Relaxed structures from a DFT study of these cases:
- the etch step (*Ge)(*Si)SiF2 + F2(g) → (*Ge)SiF3 + *SiF (F2 breaking the Si-Si back bond; once the site has reacted with 1 F2; Ge in place of one of the site's Si neighbours) on Si(100)-(2×1), with one F on each dimer atom
- the etch step F2(g) → F (on a further Si and a further Si) + F (on the site's own Si), with the surface's Si-Si parted (the first reaction of F2 near the Si-Si back bond of (*Ge)(*Si)SiF2; once the site has reacted with 1 F2; Ge in place of one of the site's Si neighbours) on Si(100)-(2×1), with one F on each dimer atom

They can include metastable forms, forms that only their symmetry keeps from distorting, and reference structures, such as a clean host or a free molecule. Many lattices were held, and may come from another functional. Learned potentials proposed many of the starting structures, and made any amorphous part.

A slab (12 F, 1 Ge, 16 H and 55 Si atoms), relaxed in r2SCAN+rVV10 with the first 32 atoms held:
84
Lattice="10.8715 0 0 0 10.8715 0 0 0 22.5" pbc="T T F"
H 0.806 0.806 6.004
H 6.24 0.804 6
H 1.912 1.912 6.004
H 7.35 1.914 6
H 3.523 3.523 6.004
H 8.957 3.522 6
H 4.63 4.63 6.004
H 10.068 4.632 6
H 0.804 6.24 6
H 6.241 6.241 6.004
H 1.914 7.35 6
H 7.348 7.348 6.004
H 3.522 8.957 6
H 8.959 8.959 6.004
H 4.632 10.068 6
H 10.066 10.066 6.004
Si 0 0 6.927
Si 5.436 0 6.927
Si 2.718 2.718 6.927
Si 8.154 2.718 6.927
Si 0 5.436 6.927
Si 5.436 5.436 6.927
Si 2.718 8.154 6.927
Si 8.154 8.154 6.927
Si 4.077 1.359 8.286
Si 9.513 1.359 8.286
Si 1.359 4.077 8.286
Si 6.795 4.077 8.286
Si 4.077 6.795 8.286
Si 9.513 6.795 8.286
Si 1.359 9.513 8.286
Si 6.795 9.513 8.286
Si 2.723 0.021 9.617
Si 8.127 0.022 9.645
Si 5.451 2.699 9.648
Si 10.868 2.735 9.647
Si 2.699 5.448 9.645
Si 0.02 8.123 9.635
Si 5.433 8.153 9.633
Si 8.161 5.416 9.66
Si 4.061 4.061 10.949
Si 9.503 9.492 10.91
Si 1.38 1.381 10.967
Si 6.747 6.752 10.984
Si 4.118 9.582 10.959
Si 6.793 1.373 11.076
Si 9.54 4.08 11.063
Si 1.369 6.794 11.062
Si 8.151 8.122 12.244
Si 10.862 10.861 12.221
Si 2.762 2.714 12.34
Si 2.742 8.28 12.292
Si 8.164 2.741 12.444
Si 5.342 5.396 12.357
Si 5.438 10.853 12.449
Si 0.012 5.435 12.48
Si 4.111 6.975 13.638
Si 9.499 1.217 13.673
Si 9.444 6.822 13.719
Si 6.867 9.429 13.704
Si 1.308 9.552 13.656
Si 4.011 1.342 13.78
Ge 1.343 3.942 13.834
Si 6.748 4.123 13.768
F 2.825 6.526 14.571
Si 0.374 2.052 14.932
Si 5.938 7.678 14.942
Si 10.415 8.604 14.875
Si 8.69 10.277 14.909
Si 2.166 0.431 14.953
Si 5.651 2.475 15.044
Si 7.639 5.947 14.96
F 6.788 1.343 15.193
F 4.125 4.824 15.654
Si 2.559 4.517 15.801
F 10.771 2.456 16.409
F 5.526 8.086 16.435
F 10.843 8.225 16.371
F 2.554 10.857 16.439
F 8.036 5.574 16.466
F 8.419 10.577 16.458
F 5.33 2.787 16.56
F 2.584 3.134 16.589
F 1.889 5.554 16.769

A slab (12 F, 1 Ge, 16 H and 55 Si atoms), relaxed in r2SCAN+rVV10 with the first 32 atoms held:
84
Lattice="10.8715 0 0 0 10.8715 0 0 0 25" pbc="T T F"
H 0.806 0.806 6.004
H 6.24 0.804 6
H 1.912 1.912 6.004
H 7.35 1.914 6
H 3.523 3.523 6.004
H 8.957 3.522 6
H 4.63 4.63 6.004
H 10.068 4.632 6
H 0.804 6.24 6
H 6.241 6.241 6.004
H 1.914 7.35 6
H 7.348 7.348 6.004
H 3.522 8.957 6
H 8.959 8.959 6.004
H 4.632 10.068 6
H 10.066 10.066 6.004
Si 0 0 6.927
Si 5.436 0 6.927
Si 2.718 2.718 6.927
Si 8.154 2.718 6.927
Si 0 5.436 6.927
Si 5.436 5.436 6.927
Si 2.718 8.154 6.927
Si 8.154 8.154 6.927
Si 4.077 1.359 8.286
Si 9.513 1.359 8.286
Si 1.359 4.077 8.286
Si 6.795 4.077 8.286
Si 4.077 6.795 8.286
Si 9.513 6.795 8.286
Si 1.359 9.513 8.286
Si 6.795 9.513 8.286
Si 8.137 0.018 9.644
Si 5.459 2.696 9.642
Si 10.865 2.734 9.642
Si 8.163 5.42 9.64
Si 2.694 5.457 9.643
Si 0.018 8.135 9.643
Si 5.424 8.158 9.637
Si 2.728 10.87 9.638
Si 4.074 4.073 10.923
Si 9.514 9.512 10.936
Si 1.375 1.381 10.962
Si 9.517 4.081 11.037
Si 6.783 6.779 10.955
Si 4.077 9.515 11.019
Si 6.801 1.362 11.07
Si 1.353 6.792 11.07
Si 0.005 0.007 12.261
Si 2.752 2.746 12.299
Si 5.411 5.402 12.282
Si 8.15 8.148 12.263
Si 8.184 2.731 12.439
Si 10.839 5.437 12.445
Si 2.724 8.183 12.416
Si 5.43 10.843 12.421
Si 9.566 1.3 13.73
Si 4.014 1.356 13.703
Si 6.775 4.138 13.718
Si 4.159 6.804 13.687
Si 9.453 6.852 13.738
Si 6.858 9.473 13.716
Si 1.296 9.553 13.717
Ge 1.385 4.031 13.802
Si 2.218 0.457 14.939
Si 7.64 5.959 14.938
Si 5.948 7.687 14.927
Si 10.356 8.667 14.925
Si 8.663 10.364 14.92
Si 0.487 2.15 14.985
Si 5.546 2.584 14.976
Si 2.639 5.649 15.029
F 1.562 6.763 15.437
F 6.633 1.519 15.482
F 4.913 3.181 16.3
F 2.648 0.058 16.43
F 3.257 5.148 16.397
F 5.532 8.063 16.428
F 0.093 2.475 16.501
F 7.975 5.565 16.458
F 10.644 8.389 16.474
F 8.368 10.65 16.467
F 10.324 5.286 17.079
F 0.772 5.067 17.511

A slab (12 F, 1 Ge, 16 H and 55 Si atoms), relaxed in r2SCAN+rVV10 with the first 32 atoms held:
84
Lattice="10.8715 0 0 0 10.8715 0 0 0 25" pbc="T T F"
H 0.806 0.806 6.004
H 6.24 0.804 6
H 1.912 1.912 6.004
H 7.35 1.914 6
H 3.523 3.523 6.004
H 8.957 3.522 6
H 4.63 4.63 6.004
H 10.068 4.632 6
H 0.804 6.24 6
H 6.241 6.241 6.004
H 1.914 7.35 6
H 7.348 7.348 6.004
H 3.522 8.957 6
H 8.959 8.959 6.004
H 4.632 10.068 6
H 10.066 10.066 6.004
Si 0 0 6.927
Si 5.436 0 6.927
Si 2.718 2.718 6.927
Si 8.154 2.718 6.927
Si 0 5.436 6.927
Si 5.436 5.436 6.927
Si 2.718 8.154 6.927
Si 8.154 8.154 6.927
Si 4.077 1.359 8.286
Si 9.513 1.359 8.286
Si 1.359 4.077 8.286
Si 6.795 4.077 8.286
Si 4.077 6.795 8.286
Si 9.513 6.795 8.286
Si 1.359 9.513 8.286
Si 6.795 9.513 8.286
Si 2.727 -0.001 9.643
Si 5.456 2.701 9.642
Si 10.862 2.736 9.644
Si 8.165 5.419 9.641
Si 2.696 5.455 9.636
Si 0.016 8.136 9.635
Si 5.423 8.158 9.634
Si 8.133 0.02 9.652
Si 4.059 4.064 10.922
Si 6.754 6.748 10.95
Si 9.518 9.505 10.941
Si 1.369 1.384 10.963
Si 9.528 4.098 11.049
Si 4.075 9.503 11.019
Si 6.801 1.375 11.078
Si 1.366 6.814 11.051
Si 8.122 8.12 12.249
Si 10.866 0.016 12.267
Si 2.729 2.755 12.308
Si 5.341 5.434 12.291
Si 0.072 5.39 12.443
Si 2.731 8.17 12.425
Si 5.444 10.825 12.412
Si 8.192 2.75 12.454
Si 9.698 7.015 13.581
Si 3.999 1.322 13.666
Si 9.582 1.331 13.739
Si 6.679 4.114 13.687
Si 4.029 6.728 13.746
Si 6.88 9.456 13.718
Si 1.354 9.61 13.706
Ge 1.531 4.116 13.897
Si 5.763 7.786 14.918
Si 10.433 8.78 14.93
Si 8.666 10.402 14.919
Si 2.216 0.512 14.957
Si 0.503 2.227 14.966
Si 5.436 2.59 14.953
F 8.818 6.147 14.955
Si 7.114 5.819 15.235
F 6.519 1.627 15.629
Si 2.763 5.609 15.562
F 1.767 6.861 15.734
F 4.656 3.297 16.143
F 5.337 8.382 16.339
F 2.645 0.086 16.439
F 4.1 5.883 16.448
F 0.027 2.515 16.467
F 10.611 8.359 16.459
F 8.331 10.659 16.46
F 2.135 4.562 16.62
F 7.246 5.355 16.738

A slab (12 F, 1 Ge, 16 H and 55 Si atoms), relaxed in r2SCAN+rVV10 with the first 32 atoms held:
84
Lattice="10.8715 0 0 0 10.8715 0 0 0 25" pbc="T T F"
H 0.806 0.806 6.004
H 6.24 0.804 6
H 1.912 1.912 6.004
H 7.35 1.914 6
H 3.523 3.523 6.004
H 8.957 3.522 6
H 4.63 4.63 6.004
H 10.068 4.632 6
H 0.804 6.24 6
H 6.241 6.241 6.004
H 1.914 7.35 6
H 7.348 7.348 6.004
H 3.522 8.957 6
H 8.959 8.959 6.004
H 4.632 10.068 6
H 10.066 10.066 6.004
Si 0 0 6.927
Si 5.436 0 6.927
Si 2.718 2.718 6.927
Si 8.154 2.718 6.927
Si 0 5.436 6.927
Si 5.436 5.436 6.927
Si 2.718 8.154 6.927
Si 8.154 8.154 6.927
Si 4.077 1.359 8.286
Si 9.513 1.359 8.286
Si 1.359 4.077 8.286
Si 6.795 4.077 8.286
Si 4.077 6.795 8.286
Si 9.513 6.795 8.286
Si 1.359 9.513 8.286
Si 6.795 9.513 8.286
Si 8.137 0.018 9.645
Si 5.46 2.697 9.642
Si 10.866 2.731 9.64
Si 8.155 5.423 9.639
Si 2.696 5.459 9.643
Si 0.02 8.137 9.643
Si 5.421 8.159 9.64
Si 2.732 10.863 9.639
Si 4.081 4.081 10.924
Si 9.517 9.514 10.936
Si 1.376 1.372 10.956
Si 9.51 4.079 11.025
Si 6.776 6.779 10.961
Si 4.076 9.509 11.032
Si 6.796 1.358 11.07
Si 1.361 6.801 11.07
Si 0.011 0.003 12.267
Si 2.76 2.736 12.278
Si 5.402 5.411 12.303
Si 8.148 8.152 12.258
Si 8.18 2.729 12.431
Si 10.832 5.443 12.417
Si 2.731 8.178 12.444
Si 5.428 10.841 12.432
Si 9.556 1.296 13.723
Si 4.015 1.367 13.709
Ge 1.373 4.021 13.742
Si 6.784 4.14 13.716
Si 4.151 6.794 13.742
Si 9.46 6.858 13.72
Si 6.855 9.462 13.722
Si 1.305 9.559 13.739
Si 2.204 0.493 14.94
Si 7.675 5.945 14.941
Si 10.356 8.666 14.925
Si 8.661 10.36 14.92
Si 0.468 2.176 14.96
Si 5.562 2.588 14.978
Si 2.597 5.597 15.025
Si 5.972 7.67 14.952
F 6.643 1.506 15.461
F 1.485 6.668 15.453
F 4.962 3.185 16.316
F 3.145 4.999 16.383
F 8.066 5.54 16.441
F 2.617 0.157 16.456
F 0.089 2.567 16.466
F 5.613 8.062 16.463
F 10.632 8.376 16.474
F 8.374 10.65 16.467
F 2.859 8.732 17.206
F 3.072 7.422 17.666

A slab (12 F, 1 Ge, 16 H and 55 Si atoms), relaxed in r2SCAN+rVV10 with the first 32 atoms held:
84
Lattice="10.8715 0 0 0 10.8715 0 0 0 25" pbc="T T F"
H 0.806 0.806 6.004
H 6.24 0.804 6
H 1.912 1.912 6.004
H 7.35 1.914 6
H 3.523 3.523 6.004
H 8.957 3.522 6
H 4.63 4.63 6.004
H 10.068 4.632 6
H 0.804 6.24 6
H 6.241 6.241 6.004
H 1.914 7.35 6
H 7.348 7.348 6.004
H 3.522 8.957 6
H 8.959 8.959 6.004
H 4.632 10.068 6
H 10.066 10.066 6.004
Si 0 0 6.927
Si 5.436 0 6.927
Si 2.718 2.718 6.927
Si 8.154 2.718 6.927
Si 0 5.436 6.927
Si 5.436 5.436 6.927
Si 2.718 8.154 6.927
Si 8.154 8.154 6.927
Si 4.077 1.359 8.286
Si 9.513 1.359 8.286
Si 1.359 4.077 8.286
Si 6.795 4.077 8.286
Si 4.077 6.795 8.286
Si 9.513 6.795 8.286
Si 1.359 9.513 8.286
Si 6.795 9.513 8.286
Si 8.136 0.018 9.645
Si 5.46 2.696 9.641
Si 10.866 2.731 9.64
Si 8.157 5.423 9.638
Si 2.695 5.459 9.643
Si 0.019 8.137 9.643
Si 5.422 8.159 9.64
Si 2.732 10.864 9.639
Si 4.08 4.078 10.922
Si 9.515 9.513 10.937
Si 1.376 1.373 10.957
Si 9.511 4.079 11.026
Si 6.777 6.78 10.96
Si 4.077 9.511 11.03
Si 6.796 1.358 11.071
Si 1.36 6.801 11.07
Si 0.011 0.003 12.267
Si 2.76 2.737 12.28
Si 5.405 5.408 12.297
Si 8.145 8.152 12.261
Si 8.181 2.73 12.432
Si 10.833 5.444 12.419
Si 2.73 8.18 12.44
Si 5.428 10.842 12.433
Si 9.558 1.297 13.723
Si 4.014 1.367 13.71
Ge 1.375 4.025 13.746
Si 6.784 4.141 13.717
Si 4.153 6.794 13.729
Si 9.459 6.859 13.722
Si 6.854 9.464 13.727
Si 1.305 9.56 13.737
Si 2.205 0.491 14.942
Si 7.671 5.948 14.943
Si 10.358 8.666 14.926
Si 8.663 10.362 14.922
Si 0.471 2.177 14.961
Si 5.563 2.587 14.978
Si 2.607 5.603 15.023
Si 5.964 7.67 14.95
F 6.645 1.505 15.457
F 1.502 6.678 15.458
F 4.964 3.179 16.319
F 3.169 5.01 16.377
F 8.058 5.543 16.444
F 2.62 0.147 16.454
F 0.09 2.567 16.467
F 5.579 8.05 16.458
F 10.634 8.376 16.475
F 8.377 10.653 16.469
F 2.819 8.718 17.282
F 2.992 7.421 17.791

A slab (12 F, 1 Ge, 16 H and 55 Si atoms), relaxed in r2SCAN+rVV10 with the first 32 atoms held:
84
Lattice="10.8715 0 0 0 10.8715 0 0 0 22.5" pbc="T T F"
H 0.806 0.806 6.004
H 6.24 0.804 6
H 1.912 1.912 6.004
H 7.35 1.914 6
H 3.523 3.523 6.004
H 8.957 3.522 6
H 4.63 4.63 6.004
H 10.068 4.632 6
H 0.804 6.24 6
H 6.241 6.241 6.004
H 1.914 7.35 6
H 7.348 7.348 6.004
H 3.522 8.957 6
H 8.959 8.959 6.004
H 4.632 10.068 6
H 10.066 10.066 6.004
Si 0 0 6.927
Si 5.436 0 6.927
Si 2.718 2.718 6.927
Si 8.154 2.718 6.927
Si 0 5.436 6.927
Si 5.436 5.436 6.927
Si 2.718 8.154 6.927
Si 8.154 8.154 6.927
Si 4.077 1.359 8.286
Si 9.513 1.359 8.286
Si 1.359 4.077 8.286
Si 6.795 4.077 8.286
Si 4.077 6.795 8.286
Si 9.513 6.795 8.286
Si 1.359 9.513 8.286
Si 6.795 9.513 8.286
Si 8.134 0.02 9.644
Si 0 2.728 9.646
Si 5.45 2.697 9.641
Si 8.176 5.414 9.612
Si 2.694 5.455 9.643
Si 0.022 8.129 9.644
Si 5.416 8.17 9.633
Si 2.726 10.869 9.666
Si 4.089 4.094 10.931
Si 6.839 6.817 10.893
Si 9.531 9.526 10.926
Si 1.397 1.418 11.002
Si 9.49 4.059 11.017
Si 6.777 1.352 11.066
Si 1.338 6.768 11.074
Si 4.056 9.478 11.061
Si 5.507 5.437 12.193
Si 8.16 8.175 12.25
Si 0.021 0.005 12.263
Si 8.157 2.717 12.432
Si 2.771 2.809 12.362
Si 10.782 5.425 12.419
Si 5.398 10.851 12.433
Si 2.704 8.108 12.476
Si 4.269 6.758 13.65
Si 9.499 1.242 13.704
Si 4.006 1.375 13.742
Si 6.775 4.155 13.7
Si 9.431 6.856 13.722
Si 1.29 9.533 13.73
Si 6.828 9.462 13.699
Ge 1.245 3.996 13.805
F 3.696 5.535 14.586
Si 2.192 0.449 14.941
Si 0.402 2.07 14.942
Si 5.97 7.686 14.942
Si 10.333 8.662 14.922
Si 8.614 10.335 14.915
Si 5.478 2.692 14.999
Si 7.652 5.952 14.953
F 1.807 6.881 15.508
F 6.539 1.69 15.66
Si 1.485 5.337 15.746
F 4.741 3.423 16.197
F 10.857 5.362 16.265
F 2.599 0.08 16.445
F 5.526 8.086 16.427
F 0.067 2.452 16.464
F 7.999 5.538 16.458
F 10.625 8.358 16.466
F 8.305 10.654 16.451
F 2.388 4.81 16.913
